Relaxed surfaces of WCu2S4 (P-42m)

Miller indices refer to the conventional cell with roughly a = 5.4 Å, c = 5.4 Å. A slab's termination, or an adsorbate's site, needn't be the most stable one. Unless it was free, the lattice is the bulk crystal's, which may come from another functional.

A (001) slab (6 Cu, 12 S and 3 W atoms), relaxed in r2SCAN:
21
Lattice="5.4168 0 0 0 5.4168 0 0 0 28.1937" pbc="T T F"
S 4.127 1.29 7.373
S 1.29 4.127 7.373
W 0 0 8.66
Cu 2.708 0 8.661
Cu 0 2.708 8.661
S 1.288 1.288 9.952
S 4.129 4.129 9.952
S 4.128 1.289 12.807
S 1.289 4.128 12.807
W 0 0 14.097
Cu 2.708 0 14.097
Cu 0 2.708 14.097
S 1.289 1.289 15.386
S 4.128 4.128 15.386
S 4.129 1.288 18.242
S 1.288 4.129 18.242
W 0 0 19.534
Cu 2.708 0 19.532
Cu 0 2.708 19.532
S 1.29 1.29 20.821
S 4.127 4.127 20.821
